Relaxed structures from a DFT study of these cases:
- the etch step (*O)(*Si)(*SiH)SiH + H2O2(g) → (*O)(*Si)SiH(OH) + *SiH(OH) (H2O2 breaking the Si-Si dimer bond; O inserted in one of its back bonds) on Si(100)-(2×1), with one H on each dimer atom
- the etch step H2O2(g) → H2O (near the surface, with no covalent bond to it) + O (on the site's own Si and its neighbour Si), with the surface's Si-Si (the named bond) parted (the first reaction of H2O2 near the Si-Si dimer bond of (*O)(*Si)(*SiH)SiH; O inserted in one of its back bonds) on Si(100)-(2×1), with one H on each dimer atom

They can include metastable forms and reference structures, such as a clean host or a free molecule. Learned potentials proposed many of the starting structures, and made any amorphous part.

A slab (H26O3Si56), relaxed in r2SCAN+rVV10 with the first 32 atoms held:
85
Lattice="10.8715 0 0 0 10.8715 0 0 0 25" pbc="T T F"
H 0.806 0.806 6.005
H 6.239 0.804 6
H 1.912 1.912 6.005
H 7.35 1.914 6
H 3.524 3.524 6.005
H 8.957 3.522 6
H 4.63 4.63 6.005
H 10.068 4.632 6
H 0.804 6.239 6
H 6.242 6.242 6.005
H 7.348 7.348 6.005
H 1.914 7.35 6
H 3.522 8.957 6
H 8.959 8.959 6.005
H 4.632 10.068 6
H 10.066 10.066 6.005
Si 0 0 6.928
Si 5.436 0 6.928
Si 2.718 2.718 6.928
Si 8.154 2.718 6.928
Si 0 5.436 6.928
Si 5.436 5.436 6.928
Si 2.718 8.154 6.928
Si 8.154 8.154 6.928
Si 4.077 1.359 8.287
Si 9.513 1.359 8.287
Si 1.359 4.077 8.287
Si 6.795 4.077 8.287
Si 4.077 6.795 8.287
Si 9.513 6.795 8.287
Si 1.359 9.513 8.287
Si 6.795 9.513 8.287
Si 8.127 0.024 9.641
Si 5.449 2.697 9.645
Si 10.858 2.736 9.642
Si 8.175 5.414 9.629
Si 2.697 5.456 9.645
Si 0.032 8.118 9.639
Si 5.409 8.182 9.646
Si 2.736 10.862 9.659
Si 4.079 4.086 10.931
Si 6.803 6.797 10.903
Si 9.522 9.506 10.894
Si 1.373 1.391 10.956
Si 6.776 1.352 11.078
Si 9.501 4.065 11.054
Si 1.361 6.779 11.091
Si 4.069 9.513 11.096
Si 5.471 5.427 12.223
Si 8.154 8.165 12.215
Si 0.014 10.847 12.213
Si 2.719 2.78 12.306
Si 5.413 0.016 12.504
Si 8.155 2.703 12.453
Si 10.832 5.426 12.462
Si 2.724 8.133 12.497
Si 9.533 1.206 13.668
Si 6.76 4.143 13.711
Si 4.225 6.729 13.706
Si 9.434 6.882 13.701
Si 6.87 9.439 13.708
Si 1.29 9.576 13.725
Si 3.999 1.474 13.776
Si 1.255 3.938 13.774
Si 2.187 0.505 14.949
Si 0.39 2.099 14.923
Si 7.675 5.94 14.932
Si 5.989 7.655 14.928
Si 10.366 8.653 14.938
Si 8.643 10.332 14.936
Si 5.045 3.203 15.009
O 1.987 4.747 15.035
Si 3.594 5.096 15.264
H 10.855 2.505 16.301
H 5.548 2.737 16.333
H 8.065 5.563 16.323
H 5.583 8.023 16.316
H 10.74 8.261 16.329
H 8.272 10.749 16.32
H 2.536 0.13 16.355
H 3.721 5.632 16.644
H 1.424 4.372 16.937
O 2.664 3.057 17.441
H 2.199 2.224 17.606
O 1.642 4.017 17.816

A slab (H26O3Si56), relaxed in r2SCAN+rVV10 with the first 32 atoms held:
85
Lattice="10.8715 0 0 0 10.8715 0 0 0 25" pbc="T T F"
H 0.806 0.806 6.005
H 6.239 0.804 6
H 1.912 1.912 6.005
H 7.35 1.914 6
H 3.524 3.524 6.005
H 8.957 3.522 6
H 4.63 4.63 6.005
H 10.068 4.632 6
H 0.804 6.239 6
H 6.242 6.242 6.005
H 7.348 7.348 6.005
H 1.914 7.35 6
H 3.522 8.957 6
H 8.959 8.959 6.005
H 4.632 10.068 6
H 10.066 10.066 6.005
Si 0 0 6.928
Si 5.436 0 6.928
Si 2.718 2.718 6.928
Si 8.154 2.718 6.928
Si 0 5.436 6.928
Si 5.436 5.436 6.928
Si 2.718 8.154 6.928
Si 8.154 8.154 6.928
Si 4.077 1.359 8.287
Si 9.513 1.359 8.287
Si 1.359 4.077 8.287
Si 6.795 4.077 8.287
Si 4.077 6.795 8.287
Si 9.513 6.795 8.287
Si 1.359 9.513 8.287
Si 6.795 9.513 8.287
Si 8.127 0.024 9.641
Si 5.451 2.697 9.646
Si 10.858 2.736 9.641
Si 8.172 5.415 9.628
Si 2.698 5.455 9.645
Si 0.032 8.12 9.641
Si 5.409 8.182 9.646
Si 2.737 10.859 9.658
Si 4.08 4.085 10.932
Si 6.801 6.798 10.905
Si 9.521 9.509 10.897
Si 1.373 1.388 10.952
Si 9.498 4.064 11.048
Si 6.777 1.352 11.08
Si 1.362 6.779 11.091
Si 4.069 9.513 11.097
Si 5.467 5.43 12.228
Si 8.155 8.165 12.216
Si 0.013 10.851 12.216
Si 2.72 2.772 12.299
Si 5.413 0.016 12.507
Si 8.159 2.703 12.454
Si 10.828 5.424 12.452
Si 2.724 8.134 12.5
Si 9.537 1.211 13.679
Si 6.764 4.145 13.708
Si 4.229 6.737 13.718
Si 9.44 6.882 13.701
Si 6.874 9.442 13.71
Si 1.295 9.585 13.724
Si 3.994 1.47 13.781
Si 1.252 3.935 13.754
Si 0.404 2.102 14.927
Si 7.68 5.941 14.93
Si 5.998 7.659 14.932
Si 10.373 8.654 14.934
Si 8.648 10.331 14.938
Si 2.194 0.498 14.971
Si 5.048 3.205 15
O 1.988 4.762 14.989
Si 3.58 5.085 15.251
H 0.006 2.537 16.302
H 5.545 2.756 16.335
H 8.065 5.561 16.322
H 5.595 8.023 16.323
H 10.744 8.262 16.326
H 8.28 10.744 16.324
H 2.543 0.092 16.361
H 3.705 5.613 16.645
O 2.729 2.997 17.256
H 1.855 3.396 17.374
H 3.93 4.159 18.126
O 3.405 3.416 18.465

A slab (H26O3Si56), relaxed in r2SCAN+rVV10 with the first 32 atoms held:
85
Lattice="10.8715 0 0 0 10.8715 0 0 0 25" pbc="T T F"
H 0.806 0.806 6.005
H 6.239 0.804 6
H 1.912 1.912 6.005
H 7.35 1.914 6
H 3.524 3.524 6.005
H 8.957 3.522 6
H 4.63 4.63 6.005
H 10.068 4.632 6
H 0.804 6.239 6
H 6.242 6.242 6.005
H 7.348 7.348 6.005
H 1.914 7.35 6
H 3.522 8.957 6
H 8.959 8.959 6.005
H 4.632 10.068 6
H 10.066 10.066 6.005
Si 0 0 6.928
Si 5.436 0 6.928
Si 2.718 2.718 6.928
Si 8.154 2.718 6.928
Si 0 5.436 6.928
Si 5.436 5.436 6.928
Si 2.718 8.154 6.928
Si 8.154 8.154 6.928
Si 4.077 1.359 8.287
Si 9.513 1.359 8.287
Si 1.359 4.077 8.287
Si 6.795 4.077 8.287
Si 4.077 6.795 8.287
Si 9.513 6.795 8.287
Si 1.359 9.513 8.287
Si 6.795 9.513 8.287
Si 8.127 0.024 9.642
Si 5.45 2.698 9.646
Si 10.858 2.736 9.641
Si 8.173 5.414 9.628
Si 2.698 5.455 9.645
Si 0.032 8.119 9.64
Si 5.409 8.182 9.646
Si 2.736 10.861 9.657
Si 4.078 4.084 10.934
Si 6.803 6.798 10.904
Si 9.521 9.508 10.896
Si 1.372 1.388 10.952
Si 6.776 1.353 11.08
Si 9.5 4.065 11.05
Si 1.361 6.778 11.092
Si 4.069 9.514 11.095
Si 5.469 5.429 12.225
Si 8.155 8.165 12.216
Si 0.013 10.85 12.215
Si 2.716 2.774 12.304
Si 5.412 0.017 12.506
Si 8.16 2.701 12.453
Si 10.831 5.422 12.459
Si 2.722 8.137 12.496
Si 9.54 1.212 13.676
Si 6.769 4.149 13.706
Si 4.23 6.743 13.707
Si 9.44 6.883 13.701
Si 6.874 9.444 13.709
Si 1.295 9.587 13.723
Si 3.988 1.465 13.781
Si 1.25 3.931 13.768
Si 0.397 2.1 14.94
Si 7.678 5.945 14.931
Si 5.995 7.662 14.929
Si 10.373 8.655 14.933
Si 8.649 10.333 14.934
Si 2.187 0.498 14.978
Si 5.038 3.214 14.982
O 1.99 4.754 15.007
Si 3.583 5.103 15.247
H 10.854 2.526 16.309
H 5.544 2.762 16.322
H 8.061 5.564 16.324
H 5.589 8.025 16.319
H 10.743 8.265 16.325
H 8.283 10.742 16.322
H 2.544 0.083 16.362
H 3.706 5.614 16.643
O 2.637 2.892 17.237
H 2.105 3.693 17.35
H 4.373 3.119 17.92
O 3.528 2.99 18.378

A slab (H26O3Si56), relaxed in r2SCAN+rVV10 with the first 32 atoms held:
85
Lattice="10.8715 0 0 0 10.8715 0 0 0 25" pbc="T T F"
H 0.806 0.806 6.005
H 6.239 0.804 6
H 1.912 1.912 6.005
H 7.35 1.914 6
H 3.524 3.524 6.005
H 8.957 3.522 6
H 4.63 4.63 6.005
H 10.068 4.632 6
H 0.804 6.239 6
H 6.242 6.242 6.005
H 7.348 7.348 6.005
H 1.914 7.35 6
H 3.522 8.957 6
H 8.959 8.959 6.005
H 4.632 10.068 6
H 10.066 10.066 6.005
Si 0 0 6.928
Si 5.436 0 6.928
Si 2.718 2.718 6.928
Si 8.154 2.718 6.928
Si 0 5.436 6.928
Si 5.436 5.436 6.928
Si 2.718 8.154 6.928
Si 8.154 8.154 6.928
Si 4.077 1.359 8.287
Si 9.513 1.359 8.287
Si 1.359 4.077 8.287
Si 6.795 4.077 8.287
Si 4.077 6.795 8.287
Si 9.513 6.795 8.287
Si 1.359 9.513 8.287
Si 6.795 9.513 8.287
Si 2.73 0.005 9.642
Si 8.13 0.024 9.64
Si 5.455 2.699 9.644
Si 10.864 2.735 9.646
Si 8.161 5.418 9.646
Si 2.694 5.458 9.647
Si 0.032 8.12 9.638
Si 5.421 8.155 9.643
Si 4.072 4.077 10.928
Si 9.518 9.502 10.896
Si 1.381 1.393 10.969
Si 6.766 6.761 10.965
Si 4.074 9.519 11.026
Si 6.791 1.363 11.075
Si 9.515 4.075 11.052
Si 1.361 6.787 11.091
Si 8.158 8.148 12.217
Si 0.002 10.859 12.216
Si 2.743 2.779 12.32
Si 5.392 5.39 12.314
Si 2.734 8.189 12.437
Si 5.424 10.847 12.437
Si 8.17 2.727 12.455
Si 10.848 5.421 12.476
Si 9.556 1.242 13.686
Si 4.013 1.386 13.721
Si 4.179 6.829 13.711
Si 9.428 6.866 13.715
Si 6.891 9.456 13.686
Si 1.28 9.573 13.705
Si 1.31 3.956 13.791
Si 6.755 4.131 13.757
Si 2.197 0.476 14.94
Si 0.437 2.118 14.937
Si 5.983 7.71 14.92
Si 10.36 8.655 14.927
Si 8.659 10.348 14.919
Si 5.581 2.544 15.031
O 2.045 4.745 15.031
Si 7.645 5.965 14.962
H 6.588 1.522 15.451
Si 2.933 6.028 15.511
H 2.042 7.132 15.951
H 2.573 0.094 16.336
H 0.06 2.508 16.328
H 5.588 8.107 16.302
H 10.722 8.297 16.328
H 8.293 10.725 16.315
O 4.949 3.22 16.427
H 8.031 5.612 16.359
H 4.348 4.827 16.74
O 3.832 5.652 16.81
H 4.445 2.624 16.989

A slab (H26O3Si56), relaxed in r2SCAN+rVV10 with the first 32 atoms held:
85
Lattice="10.8715 0 0 0 10.8715 0 0 0 25" pbc="T T F"
H 0.806 0.806 6.005
H 6.239 0.804 6
H 1.912 1.912 6.005
H 7.35 1.914 6
H 3.524 3.524 6.005
H 8.957 3.522 6
H 4.63 4.63 6.005
H 10.068 4.632 6
H 0.804 6.239 6
H 6.242 6.242 6.005
H 7.348 7.348 6.005
H 1.914 7.35 6
H 3.522 8.957 6
H 8.959 8.959 6.005
H 4.632 10.068 6
H 10.066 10.066 6.005
Si 0 0 6.928
Si 5.436 0 6.928
Si 2.718 2.718 6.928
Si 8.154 2.718 6.928
Si 0 5.436 6.928
Si 5.436 5.436 6.928
Si 2.718 8.154 6.928
Si 8.154 8.154 6.928
Si 4.077 1.359 8.287
Si 9.513 1.359 8.287
Si 1.359 4.077 8.287
Si 6.795 4.077 8.287
Si 4.077 6.795 8.287
Si 9.513 6.795 8.287
Si 1.359 9.513 8.287
Si 6.795 9.513 8.287
Si 2.729 0.006 9.641
Si 8.128 0.025 9.64
Si 5.456 2.697 9.644
Si 10.865 2.735 9.646
Si 8.163 5.417 9.647
Si 2.695 5.457 9.645
Si 0.029 8.121 9.638
Si 5.421 8.156 9.644
Si 4.068 4.072 10.926
Si 9.514 9.504 10.897
Si 1.38 1.392 10.97
Si 6.767 6.76 10.964
Si 4.079 9.529 11.024
Si 6.792 1.364 11.079
Si 9.516 4.072 11.054
Si 1.36 6.786 11.087
Si 8.155 8.149 12.221
Si -0.001 10.861 12.216
Si 2.75 2.768 12.324
Si 5.404 5.372 12.307
Si 2.724 8.205 12.422
Si 5.416 10.862 12.448
Si 8.167 2.729 12.459
Si 10.852 5.419 12.478
Si 9.557 1.245 13.688
Si 4.192 6.845 13.666
Si 9.431 6.866 13.714
Si 6.893 9.471 13.688
Si 1.281 9.583 13.706
Si 4.021 1.402 13.752
Si 1.311 3.942 13.785
Si 6.739 4.106 13.771
Si 0.439 2.112 14.945
Si 7.649 5.947 14.945
Si 5.996 7.7 14.894
Si 10.363 8.655 14.924
Si 8.665 10.35 14.925
Si 2.204 0.475 14.951
O 2.071 4.731 15.025
Si 5.574 2.542 15.116
H 6.597 1.506 15.441
Si 2.938 6.036 15.433
H 2.059 7.125 15.941
H 2.561 0.073 16.343
H 0.054 2.514 16.33
H 5.569 8.06 16.286
H 10.728 8.294 16.324
H 8.299 10.721 16.323
H 8.018 5.623 16.355
O 5.015 3.058 16.559
H 4.55 3.912 16.629
O 3.862 5.502 16.704
H 4.37 6.159 17.189
